Relaxed structures: R-3c Zr3O(0001) on Pm-3m Mg3NF3(100)

3 cells of Zr3O(0001) on 5 of Mg3NF3(100), with [1-210] along [011]; the film is strained by +4.8% and +0.8% in the plane and −1.8% along its normal. The learned potential PET-MAD placed the film on the substrate, for up to three pairs of terminations. DFT then relaxed up to 6 Å on each side of the interface, with the rest of the substrate held and the rest of the film rigid, and the same atoms of each slab alone.

The interface (75 F, 75 Mg, 25 N, 15 O and 45 Zr atoms), relaxed in r2SCAN+rVV10:
235
Lattice="4.1812 4.1812 0 -12.5437 8.3625 0 0 0 46.08" pbc="T T F"
F -0.005 2.088 6.784
F -2.097 4.179 6.783
F 2.084 4.179 6.783
F -8.367 6.27 6.784
F -4.186 6.27 6.784
F -0.005 6.27 6.784
F -10.459 8.361 6.783
F -6.278 8.361 6.783
F -2.097 8.361 6.783
F -8.367 10.451 6.784
Mg -2.094 2.087 6.852
Mg 2.087 2.087 6.852
Mg -6.276 6.268 6.852
Mg -2.094 6.268 6.852
Mg -6.276 10.449 6.852
N -2.094 2.088 8.906
Mg -0.004 2.087 8.88
N 2.087 2.088 8.906
F -4.185 4.179 8.917
Mg -2.096 4.179 8.878
F -0.003 4.179 8.917
Mg 2.085 4.179 8.878
F 4.178 4.179 8.917
Mg -8.366 6.269 8.88
N -6.275 6.269 8.906
Mg -4.185 6.269 8.88
N -2.094 6.27 8.906
Mg -0.003 6.269 8.88
Mg -10.458 8.36 8.878
F -8.366 8.361 8.917
Mg -6.277 8.36 8.878
F -4.185 8.361 8.917
Mg -2.096 8.36 8.878
Mg -8.366 10.45 8.88
N -6.275 10.451 8.906
Mg -2.092 2.089 10.997
F -0.002 2.089 10.997
Mg 2.089 2.089 10.997
F -2.094 4.18 10.998
F 2.087 4.18 10.998
F -8.365 6.271 10.997
Mg -6.273 6.271 10.997
F -4.183 6.271 10.997
Mg -2.092 6.271 10.997
F -0.002 6.271 10.997
F -10.457 8.361 10.998
F -6.276 8.361 10.998
F -2.094 8.361 10.998
F -8.365 10.452 10.997
Mg -6.273 10.452 10.997
F 0 0 13.093
N -2.091 2.091 13.093
Mg 0 2.091 13.093
N 2.091 2.091 13.093
Mg -6.272 4.181 13.093
F -4.181 4.181 13.093
Mg -2.091 4.181 13.093
F 0 4.181 13.093
Mg 2.091 4.181 13.093
Mg -8.362 6.272 13.093
N -6.272 6.272 13.093
Mg -4.181 6.272 13.093
N -2.091 6.272 13.093
Mg 0 6.272 13.093
Mg -10.453 8.363 13.093
F -8.362 8.363 13.093
Mg -6.272 8.363 13.093
F -4.181 8.363 13.093
Mg -8.362 10.453 13.093
N -6.272 10.453 13.093
Mg -2.091 2.091 15.183
F 0 2.091 15.183
Mg 2.091 2.091 15.183
F -6.272 4.181 15.183
F -2.091 4.181 15.183
F 2.091 4.181 15.183
F -8.362 6.272 15.183
Mg -6.272 6.272 15.183
F -4.181 6.272 15.183
Mg -2.091 6.272 15.183
F 0 6.272 15.183
F -10.453 8.363 15.183
F -6.272 8.363 15.183
F -8.362 10.453 15.183
Mg -6.272 10.453 15.183
F 0 0 17.274
N -2.091 2.091 17.274
Mg 0 2.091 17.274
N 2.091 2.091 17.274
Mg -6.272 4.181 17.274
F -4.181 4.181 17.274
Mg -2.091 4.181 17.274
F 0 4.181 17.274
Mg 2.091 4.181 17.274
Mg -8.362 6.272 17.274
N -6.272 6.272 17.274
Mg -4.181 6.272 17.274
N -2.091 6.272 17.274
Mg 0 6.272 17.274
Mg -10.453 8.363 17.274
F -8.362 8.363 17.274
Mg -6.272 8.363 17.274
F -4.181 8.363 17.274
Mg -8.362 10.453 17.274
N -6.272 10.453 17.274
Mg -2.091 2.091 19.365
F 0 2.091 19.365
Mg 2.091 2.091 19.365
F -6.272 4.181 19.365
F -2.091 4.181 19.365
F 2.091 4.181 19.365
F -8.362 6.272 19.365
Mg -6.272 6.272 19.365
F -4.181 6.272 19.365
Mg -2.091 6.272 19.365
F 0 6.272 19.365
F -10.453 8.363 19.365
F -6.272 8.363 19.365
F -8.362 10.453 19.365
Mg -6.272 10.453 19.365
F -4.182 4.18 21.449
N -2.094 6.268 21.447
N -2.084 2.088 21.465
Mg 0.002 2.091 21.468
N 2.09 2.096 21.478
Mg -6.273 4.185 21.452
Mg -2.089 4.175 21.453
F 0.001 4.181 21.452
Mg 2.091 4.184 21.471
Mg -8.359 6.273 21.472
N -6.274 6.278 21.465
Mg -4.187 6.273 21.453
Mg 0.004 6.27 21.451
F -12.54 8.362 21.473
Mg -10.45 8.364 21.481
F -8.362 8.366 21.47
Mg -6.271 8.364 21.468
F -4.181 8.364 21.453
Mg -8.36 10.456 21.482
N -6.267 10.452 21.478
F -2.076 4.178 23.547
Mg -2.116 6.247 23.511
F -4.184 6.284 23.548
F 0 6.258 23.511
F -2.102 8.364 23.513
Mg -2.059 2.086 23.57
F -0.005 2.095 23.597
Mg 2.057 2.133 23.579
F 2.073 4.192 23.594
F -8.349 6.261 23.596
Mg -6.275 6.304 23.572
F -10.449 8.369 23.573
F -6.262 8.358 23.597
Mg -6.229 10.416 23.581
F -8.357 10.46 23.577
F -0.069 0.056 25.395
F 0.003 4.137 25.385
F -4.158 4.202 25.359
F -8.294 8.31 25.407
F -4.219 8.368 25.381
Mg -0.041 6.249 25.517
Mg -2.116 8.321 25.521
N -2.066 6.295 25.648
Mg -10.427 8.37 25.602
Mg -8.35 10.48 25.618
N -2.187 2.15 25.747
Mg -2.077 4.237 25.669
Mg -4.123 6.282 25.67
Mg -0.042 2.087 25.823
Mg 2.048 4.201 25.815
Mg -8.337 6.244 25.819
N -6.209 6.178 25.752
Mg -6.261 8.332 25.828
N -10.413 10.425 25.755
N -6.291 10.5 25.756
Zr -2.611 2.395 27.933
Zr -5.971 5.758 27.934
Zr -10.273 10.23 27.945
Zr -1.838 6.52 28.021
Zr -6.455 10.677 27.96
Zr -0.022 3.945 28.525
Zr -4.411 8.331 28.515
Zr -0.413 0.397 28.6
Zr -7.912 8 28.596
O -4.814 3.551 29.505
O 0.787 2.077 29.632
O -6.228 9.198 29.644
Zr -3.458 4.953 30.529
Zr 2.049 3.522 30.81
Zr -0.102 5.97 30.78
Zr -8.983 6.325 30.828
Zr -2.454 8.113 30.802
Zr -1.048 2.447 30.896
Zr -5.723 7.342 30.903
Zr -11.079 8.716 30.87
Zr -8.012 9.713 30.929
O 1.682 5.36 32.099
O -3.853 6.75 32.053
O -9.371 8.158 32.142
Zr 0.318 4.007 33.337
Zr -5.257 5.401 33.337
Zr -6.651 10.976 33.337
Zr -0.665 0.648 33.352
Zr -2.886 3.025 33.374
Zr -2.059 6.223 33.352
Zr -7.634 7.617 33.352
Zr -4.28 8.6 33.374
Zr -9.855 9.993 33.374
O -1.519 4.44 34.628
O -7.094 5.834 34.628
O -8.487 11.409 34.628
Zr -0.961 2.66 35.906
Zr 2.222 3.454 35.91
Zr -3.353 4.848 35.91
Zr -0.168 5.849 35.872
Zr -8.928 6.241 35.91
Zr -5.743 7.242 35.872
Zr -2.355 8.235 35.906
Zr -11.318 8.636 35.872
Zr -7.93 9.629 35.906
O 0.824 2.115 37.116
O -4.751 3.509 37.116
O -6.145 9.084 37.116
Zr -0.647 0.74 38.336
Zr -2.939 2.91 38.348
Zr -2.041 6.315 38.336
Zr -7.616 7.709 38.336
Zr -4.332 8.485 38.348
Zr -9.907 9.878 38.348
Zr 0.451 4.018 38.392
Zr -5.124 5.412 38.392
Zr -6.518 10.987 38.392
O 1.763 5.34 39.341
O -3.812 6.734 39.341
O -9.387 8.127 39.341

The strained slab of R-3c Zr3O(0001) alone (15 O and 45 Zr atoms), relaxed in r2SCAN+rVV10:
60
Lattice="4.1812 4.1812 0 -12.5437 8.3625 0 0 0 25.6" pbc="T T F"
Zr -0.536 0.768 7.336
Zr -2.894 3.07 7.307
Zr 0.295 3.986 7.334
Zr -5.28 5.38 7.334
Zr -1.93 6.343 7.336
Zr -7.504 7.737 7.336
Zr -4.288 8.644 7.306
Zr -9.863 10.037 7.307
Zr -6.674 10.954 7.334
O 0.832 2.172 8.538
O -4.743 3.565 8.537
O -6.136 9.14 8.538
Zr 2.199 3.58 9.722
Zr -3.376 4.974 9.722
Zr -8.951 6.367 9.722
Zr -1.002 2.565 9.788
Zr 0.002 5.95 9.761
Zr -5.573 7.344 9.761
Zr -2.395 8.14 9.788
Zr -11.149 8.737 9.761
Zr -7.97 9.534 9.788
O 1.777 5.394 11.041
O -3.798 6.788 11.041
O -9.373 8.182 11.041
Zr -0.612 0.676 12.32
Zr -2.833 3.053 12.342
Zr 0.371 4.035 12.305
Zr -5.204 5.428 12.305
Zr -2.006 6.251 12.32
Zr -7.581 7.644 12.32
Zr -4.227 8.627 12.342
Zr -9.802 10.021 12.342
Zr -6.598 11.003 12.305
O -1.466 4.468 13.596
O -7.041 5.862 13.596
O -8.434 11.437 13.596
Zr -0.114 5.877 14.84
Zr -5.689 7.27 14.84
Zr -11.264 8.664 14.84
Zr -0.908 2.688 14.874
Zr 2.275 3.482 14.878
Zr -3.3 4.875 14.878
Zr -8.875 6.269 14.878
Zr -2.302 8.263 14.874
Zr -7.877 9.657 14.874
O 0.877 2.143 16.085
O -4.698 3.536 16.085
O -6.092 9.111 16.085
Zr -0.594 0.768 17.305
Zr -2.885 2.938 17.317
Zr -1.988 6.343 17.305
Zr -7.563 7.737 17.305
Zr -4.279 8.512 17.317
Zr -9.854 9.906 17.317
Zr 0.504 4.046 17.36
Zr -5.071 5.44 17.36
Zr -6.465 11.015 17.36
O 1.816 5.368 18.309
O -3.759 6.762 18.309
O -9.334 8.155 18.309

The interface (75 F, 75 Mg, 25 N, 15 O and 45 Zr atoms), relaxed in r2SCAN+rVV10:
235
Lattice="4.1812 4.1812 0 -12.5437 8.3625 0 0 0 44.8" pbc="T T F"
F -0.005 2.088 6.523
F -2.097 4.179 6.522
F 2.084 4.179 6.522
F -8.367 6.27 6.523
F -4.186 6.27 6.523
F -0.005 6.27 6.523
F -10.459 8.361 6.522
F -6.278 8.361 6.522
F -2.097 8.361 6.522
F -8.367 10.451 6.523
Mg -2.094 2.087 6.592
Mg 2.087 2.087 6.592
Mg -6.276 6.268 6.592
Mg -2.094 6.268 6.592
Mg -6.276 10.449 6.592
N -2.094 2.088 8.645
Mg -0.004 2.087 8.619
N 2.087 2.088 8.645
Mg -2.096 4.179 8.618
Mg 2.085 4.179 8.618
Mg -8.366 6.269 8.619
N -6.275 6.269 8.645
Mg -4.185 6.269 8.619
N -2.094 6.27 8.645
Mg -0.003 6.269 8.619
Mg -10.458 8.36 8.618
Mg -6.277 8.36 8.618
Mg -2.096 8.36 8.618
Mg -8.366 10.45 8.619
N -6.275 10.451 8.645
F -4.185 4.179 8.657
F -0.003 4.179 8.657
F 4.178 4.179 8.657
F -8.366 8.361 8.657
F -4.185 8.361 8.657
Mg -2.092 2.089 10.736
F -0.002 2.089 10.737
Mg 2.089 2.089 10.736
F -2.094 4.18 10.737
F 2.087 4.18 10.737
F -8.365 6.271 10.737
Mg -6.273 6.271 10.736
F -4.183 6.271 10.737
Mg -2.092 6.271 10.736
F -0.002 6.271 10.737
F -10.457 8.361 10.737
F -6.276 8.361 10.737
F -2.094 8.361 10.737
F -8.365 10.452 10.737
Mg -6.273 10.452 10.736
F 0 0 12.832
N -2.091 2.091 12.832
Mg 0 2.091 12.832
N 2.091 2.091 12.832
Mg -6.272 4.181 12.832
F -4.181 4.181 12.832
Mg -2.091 4.181 12.832
F 0 4.181 12.832
Mg 2.091 4.181 12.832
Mg -8.362 6.272 12.832
N -6.272 6.272 12.832
Mg -4.181 6.272 12.832
N -2.091 6.272 12.832
Mg 0 6.272 12.832
Mg -10.453 8.363 12.832
F -8.362 8.363 12.832
Mg -6.272 8.363 12.832
F -4.181 8.363 12.832
Mg -8.362 10.453 12.832
N -6.272 10.453 12.832
Mg -2.091 2.091 14.923
F 0 2.091 14.923
Mg 2.091 2.091 14.923
F -6.272 4.181 14.923
F -2.091 4.181 14.923
F 2.091 4.181 14.923
F -8.362 6.272 14.923
Mg -6.272 6.272 14.923
F -4.181 6.272 14.923
Mg -2.091 6.272 14.923
F 0 6.272 14.923
F -10.453 8.363 14.923
F -6.272 8.363 14.923
F -8.362 10.453 14.923
Mg -6.272 10.453 14.923
F 0 0 17.013
N -2.091 2.091 17.013
Mg 0 2.091 17.013
N 2.091 2.091 17.013
Mg -6.272 4.181 17.013
F -4.181 4.181 17.013
Mg -2.091 4.181 17.013
F 0 4.181 17.013
Mg 2.091 4.181 17.013
Mg -8.362 6.272 17.013
N -6.272 6.272 17.013
Mg -4.181 6.272 17.013
N -2.091 6.272 17.013
Mg 0 6.272 17.013
Mg -10.453 8.363 17.013
F -8.362 8.363 17.013
Mg -6.272 8.363 17.013
F -4.181 8.363 17.013
Mg -8.362 10.453 17.013
N -6.272 10.453 17.013
Mg -2.091 2.091 19.104
F 0 2.091 19.104
Mg 2.091 2.091 19.104
F -6.272 4.181 19.104
F -2.091 4.181 19.104
F 2.091 4.181 19.104
F -8.362 6.272 19.104
Mg -6.272 6.272 19.104
F -4.181 6.272 19.104
Mg -2.091 6.272 19.104
F 0 6.272 19.104
F -10.453 8.363 19.104
F -6.272 8.363 19.104
F -8.362 10.453 19.104
Mg -6.272 10.453 19.104
F 0.001 0.009 21.202
N -2.095 2.086 21.218
Mg -0.002 2.094 21.217
N 2.093 2.101 21.205
F -4.185 4.177 21.22
Mg -2.092 4.178 21.209
F 0 4.175 21.193
Mg 2.086 4.185 21.201
Mg -8.358 6.274 21.198
N -6.272 6.271 21.206
Mg -4.182 6.274 21.202
N -2.096 6.266 21.196
Mg -0.01 6.267 21.211
Mg -10.448 8.374 21.193
F -8.357 8.372 21.205
Mg -6.264 8.365 21.204
F -4.184 8.368 21.176
Mg -2.096 8.356 21.207
Mg -8.358 10.464 21.198
N -6.268 10.463 21.199
Mg -2.12 2.069 23.322
F 0.027 2.09 23.346
Mg 2.089 2.14 23.302
F -2.04 4.191 23.293
F 2.065 4.162 23.341
F -0.049 6.219 23.306
F -8.373 6.264 23.3
Mg -6.273 6.262 23.3
F -4.165 6.338 23.287
Mg -2.114 6.257 23.296
F -2.145 8.32 23.301
F -10.443 8.406 23.274
F -6.223 8.394 23.298
F -8.351 10.507 23.288
Mg -6.234 10.45 23.285
F -4.176 4.215 24.913
F -8.271 8.396 25.074
F -0.045 0.047 25.236
F -0.011 4.118 25.311
Mg -10.328 8.37 25.271
F -4.182 8.388 25.333
Mg -8.31 10.534 25.323
N -2.158 2.107 25.428
Mg -2.123 4.146 25.388
Mg -6.223 4.2 25.413
N -6.26 6.255 25.392
Mg -4.218 6.272 25.419
Mg -0.022 6.34 25.425
Mg -6.249 8.367 25.404
Mg -0.05 2.069 25.45
Mg 2.013 4.218 25.55
N -2.129 6.233 25.523
Mg -8.313 6.28 25.468
N -10.354 10.411 25.536
N -6.265 10.549 25.454
O -4.744 3.463 27.2
O 0.232 2.026 27.405
O -6.156 8.682 27.353
Zr -10.237 10.003 27.736
Zr -2.089 6.277 27.754
Zr -6.379 10.781 27.801
Zr -3.123 2.74 28.312
Zr -7.581 7.586 28.338
Zr 3.435 4.671 28.392
Zr -5.18 5.168 28.354
Zr -4.384 8.346 28.379
Zr 0.043 3.804 28.494
O -9.47 8.024 29.434
O -3.775 6.559 29.544
O 1.57 5.146 29.58
Zr -3.253 4.795 30.708
Zr -8.951 6.187 30.742
Zr -2.463 7.957 30.742
Zr -11.278 8.392 30.696
Zr -8.159 9.454 30.675
Zr -1.2 2.358 30.818
Zr -5.722 6.98 30.802
Zr 2.15 3.375 30.856
Zr -0.165 5.622 30.923
O -7.147 5.629 32.033
O -8.535 11.242 32.034
O -1.573 4.215 32.094
Zr -0.608 0.5 33.333
Zr -2.979 2.876 33.295
Zr 0.22 3.698 33.31
Zr -5.355 5.092 33.31
Zr -2.002 6.075 33.333
Zr -7.577 7.469 33.333
Zr -4.373 8.451 33.295
Zr -9.948 9.845 33.295
Zr -6.749 10.667 33.31
O 0.763 1.914 34.6
O -4.812 3.308 34.6
O -6.206 8.883 34.6
Zr 2.113 3.319 35.843
Zr -3.462 4.713 35.843
Zr -9.037 6.107 35.843
Zr -1.072 2.314 35.891
Zr -0.07 5.698 35.859
Zr -5.645 7.092 35.859
Zr -2.466 7.889 35.891
Zr -11.22 8.486 35.859
Zr -8.041 9.283 35.891
O 1.714 5.153 37.086
O -3.86 6.546 37.086
O -9.435 7.94 37.086
Zr -0.648 0.465 38.338
Zr 0.332 3.77 38.32
Zr -5.243 5.164 38.32
Zr -2.042 6.04 38.338
Zr -7.617 7.434 38.338
Zr -6.636 10.739 38.32
Zr -2.981 2.797 38.352
Zr -4.375 8.372 38.352
Zr -9.949 9.765 38.352

The strained slab of R-3c Zr3O(0001) alone (15 O and 45 Zr atoms), relaxed in r2SCAN+rVV10:
60
Lattice="4.1812 4.1812 0 -12.5437 8.3625 0 0 0 25.6" pbc="T T F"
O 0.693 1.98 7.284
O -4.881 3.374 7.283
O -6.275 8.949 7.284
Zr -0.631 0.685 8.208
Zr -2.024 6.261 8.208
Zr -7.599 7.654 8.208
Zr -3.127 2.838 8.264
Zr 0.288 3.765 8.281
Zr -5.286 5.159 8.281
Zr -4.521 8.413 8.264
Zr -10.096 9.807 8.264
Zr -6.68 10.734 8.281
O 1.652 5.225 9.494
O -3.923 6.619 9.494
O -9.498 8.012 9.494
Zr -1.165 2.433 10.71
Zr 2.199 3.425 10.707
Zr -3.375 4.819 10.707
Zr -8.951 6.213 10.707
Zr -2.559 8.009 10.709
Zr -8.134 9.402 10.709
Zr -0.187 5.641 10.756
Zr -5.762 7.034 10.755
Zr -11.337 8.428 10.756
O -1.597 4.269 12.002
O -7.172 5.663 12.002
O -8.565 11.238 12.002
Zr -0.632 0.534 13.294
Zr -3.003 2.909 13.257
Zr 0.196 3.732 13.272
Zr -5.379 5.125 13.272
Zr -2.026 6.109 13.294
Zr -7.601 7.502 13.294
Zr -4.397 8.485 13.257
Zr -9.972 9.878 13.257
Zr -6.773 10.7 13.272
O 0.739 1.948 14.561
O -4.836 3.341 14.561
O -6.23 8.916 14.561
Zr 2.089 3.353 15.805
Zr -3.486 4.746 15.805
Zr -0.094 5.732 15.82
Zr -9.061 6.14 15.805
Zr -5.669 7.125 15.82
Zr -11.244 8.519 15.82
Zr -1.096 2.348 15.852
Zr -2.49 7.923 15.852
Zr -8.065 9.316 15.852
O 1.69 5.186 17.047
O -3.884 6.58 17.047
O -9.459 7.974 17.047
Zr -0.672 0.498 18.299
Zr -3.005 2.83 18.313
Zr 0.308 3.803 18.282
Zr -5.267 5.197 18.282
Zr -2.066 6.073 18.299
Zr -7.641 7.467 18.299
Zr -4.399 8.405 18.313
Zr -9.973 9.799 18.313
Zr -6.66 10.772 18.282

The interface (75 F, 75 Mg, 25 N, 15 O and 45 Zr atoms), relaxed in r2SCAN+rVV10:
235
Lattice="4.1812 4.1812 0 -12.5437 8.3625 0 0 0 46.08" pbc="T T F"
F -4.186 4.178 6.709
F -0.004 4.178 6.709
F 4.177 4.178 6.709
F -8.367 8.36 6.709
F -4.186 8.36 6.709
Mg -0.005 2.087 6.919
Mg -2.096 4.178 6.919
Mg 2.086 4.178 6.919
Mg -8.368 6.269 6.919
Mg -4.186 6.269 6.919
Mg -0.005 6.269 6.919
Mg -10.458 8.359 6.919
Mg -6.277 8.359 6.919
Mg -2.096 8.359 6.919
Mg -8.368 10.45 6.919
N -2.096 2.088 6.957
N 2.085 2.088 6.957
N -6.277 6.269 6.957
N -2.096 6.269 6.957
N -6.277 10.45 6.957
Mg -2.095 2.088 9.049
Mg 2.087 2.088 9.049
Mg -6.276 6.269 9.049
Mg -2.095 6.269 9.049
Mg -6.276 10.45 9.049
F -0.003 2.087 9.056
F -2.095 4.179 9.056
F 2.086 4.179 9.056
F -8.366 6.269 9.056
F -4.184 6.269 9.056
F -0.003 6.269 9.056
F -10.458 8.36 9.056
F -6.277 8.36 9.056
F -2.095 8.36 9.056
F -8.366 10.45 9.056
Mg -2.091 4.18 11.15
Mg 2.091 4.18 11.15
Mg -10.453 8.361 11.15
Mg -6.272 8.361 11.15
Mg -2.091 8.361 11.15
F 0 0 11.163
N -2.091 2.09 11.158
Mg -0.001 2.089 11.151
N 2.09 2.09 11.158
F -4.182 4.181 11.163
F 0 4.181 11.163
Mg -8.363 6.27 11.151
N -6.272 6.271 11.158
Mg -4.182 6.27 11.151
N -2.091 6.271 11.158
Mg -0.001 6.27 11.151
F -8.363 8.362 11.163
F -4.182 8.362 11.163
Mg -8.363 10.451 11.151
N -6.272 10.452 11.158
Mg -2.091 2.091 13.253
F 0 2.091 13.253
Mg 2.091 2.091 13.253
F -6.272 4.181 13.253
F -2.091 4.181 13.253
F 2.091 4.181 13.253
F -8.362 6.272 13.253
Mg -6.272 6.272 13.253
F -4.181 6.272 13.253
Mg -2.091 6.272 13.253
F 0 6.272 13.253
F -10.453 8.363 13.253
F -6.272 8.363 13.253
F -8.362 10.453 13.253
Mg -6.272 10.453 13.253
F 0 0 15.344
N -2.091 2.091 15.344
Mg 0 2.091 15.344
N 2.091 2.091 15.344
Mg -6.272 4.181 15.344
F -4.181 4.181 15.344
Mg -2.091 4.181 15.344
F 0 4.181 15.344
Mg 2.091 4.181 15.344
Mg -8.362 6.272 15.344
N -6.272 6.272 15.344
Mg -4.181 6.272 15.344
N -2.091 6.272 15.344
Mg 0 6.272 15.344
Mg -10.453 8.363 15.344
F -8.362 8.363 15.344
Mg -6.272 8.363 15.344
F -4.181 8.363 15.344
Mg -8.362 10.453 15.344
N -6.272 10.453 15.344
Mg -2.091 2.091 17.434
F 0 2.091 17.434
Mg 2.091 2.091 17.434
F -6.272 4.181 17.434
F -2.091 4.181 17.434
F 2.091 4.181 17.434
F -8.362 6.272 17.434
Mg -6.272 6.272 17.434
F -4.181 6.272 17.434
Mg -2.091 6.272 17.434
F 0 6.272 17.434
F -10.453 8.363 17.434
F -6.272 8.363 17.434
F -8.362 10.453 17.434
Mg -6.272 10.453 17.434
F 0 0 19.525
N -2.091 2.091 19.525
Mg 0 2.091 19.525
N 2.091 2.091 19.525
Mg -6.272 4.181 19.525
F -4.181 4.181 19.525
Mg -2.091 4.181 19.525
F 0 4.181 19.525
Mg 2.091 4.181 19.525
Mg -8.362 6.272 19.525
N -6.272 6.272 19.525
Mg -4.181 6.272 19.525
N -2.091 6.272 19.525
Mg 0 6.272 19.525
Mg -10.453 8.363 19.525
F -8.362 8.363 19.525
Mg -6.272 8.363 19.525
F -4.181 8.363 19.525
Mg -8.362 10.453 19.525
N -6.272 10.453 19.525
Mg -2.089 2.082 21.628
F 0.006 2.097 21.628
F -2.09 4.181 21.629
F 2.105 4.176 21.633
F -8.376 6.278 21.618
Mg -6.288 6.269 21.621
F -4.183 6.269 21.626
Mg -2.079 6.279 21.625
F 0.009 6.271 21.63
F -10.462 8.366 21.631
F -6.285 8.363 21.628
F -2.089 8.361 21.617
F -8.364 10.45 21.631
Mg -10.446 10.453 21.628
Mg -6.279 10.456 21.626
N -2.074 2.084 23.733
Mg 0.014 2.126 23.718
F -4.188 4.178 23.685
Mg -2.103 4.193 23.71
F 0.016 4.2 23.706
Mg 2.124 4.181 23.747
Mg -8.379 6.269 23.718
N -6.303 6.257 23.713
Mg -4.198 6.28 23.701
N -2.079 6.285 23.728
Mg 0.01 6.267 23.746
F -12.537 8.367 23.732
Mg -10.47 8.358 23.737
F -8.378 8.351 23.71
Mg -6.278 8.356 23.729
F -4.19 8.365 23.693
Mg -2.092 8.36 23.721
Mg -8.361 10.429 23.743
N -10.448 10.451 23.738
N -6.277 10.459 23.732
F -2.248 4.207 25.724
F -4.238 6.352 25.706
Mg -1.997 2.181 25.811
F 0.023 2.387 25.809
Mg -2.221 6.24 25.819
Mg -6.27 6.289 25.801
F -6.243 8.357 25.759
F -8.357 10.244 25.834
Mg -10.444 10.419 25.832
Mg -6.3 10.41 25.831
F 2.353 4.111 25.919
F -6.237 4.169 25.911
F 0.136 6.152 25.928
F -8.409 6.3 25.92
F -10.604 8.375 25.892
Zr 2.684 4.024 28.227
Zr 0.152 6.005 28.169
Zr -8.348 6.421 28.287
Zr -2.03 8.245 28.267
Zr -10.872 8.455 28.321
Zr -0.296 2.834 28.355
Zr -7.937 9.694 28.421
Zr -5.116 7.303 28.472
Zr -2.786 4.933 28.58
O -7.098 7.886 29.537
O -0.014 0.962 29.62
O -1.457 6.481 29.664
Zr -5.753 9.318 30.728
Zr 1.404 2.298 30.816
Zr -4.321 3.71 30.827
Zr -1.877 1.42 30.855
Zr -0.83 4.699 30.892
Zr -6.509 6.086 30.854
Zr -3.279 6.9 30.892
Zr -8.898 8.212 30.894
Zr -7.935 11.685 30.879
O 0.916 4.135 32.125
O -4.7 5.551 32.127
O -10.304 6.907 32.124
Zr -0.527 2.779 33.376
Zr 2.672 3.601 33.391
Zr -6.102 4.172 33.376
Zr -2.903 4.994 33.391
Zr 0.451 5.978 33.414
Zr -8.478 6.388 33.391
Zr -5.125 7.371 33.414
Zr -10.699 8.765 33.414
Zr -7.496 9.747 33.376
O -2.363 3.212 34.668
O -3.757 8.787 34.668
O -9.332 10.18 34.668
Zr -1.806 1.432 35.945
Zr 1.378 2.225 35.949
Zr -4.197 3.619 35.949
Zr -1.012 4.62 35.911
Zr -6.587 6.014 35.911
Zr -3.199 7.007 35.945
Zr -8.774 8.4 35.945
Zr -5.591 9.194 35.949
Zr -7.981 11.589 35.911
O -0.02 0.886 37.156
O -1.414 6.461 37.156
O -6.989 7.855 37.156
Zr -0.393 2.79 38.431
Zr 2.689 3.693 38.376
Zr -5.968 4.183 38.431
Zr -2.885 5.087 38.376
Zr 0.398 5.862 38.388
Zr -8.46 6.481 38.376
Zr -5.177 7.256 38.388
Zr -10.752 8.65 38.388
Zr -7.362 9.758 38.431
O 0.919 4.112 39.381
O -4.656 5.505 39.381
O -10.231 6.899 39.381
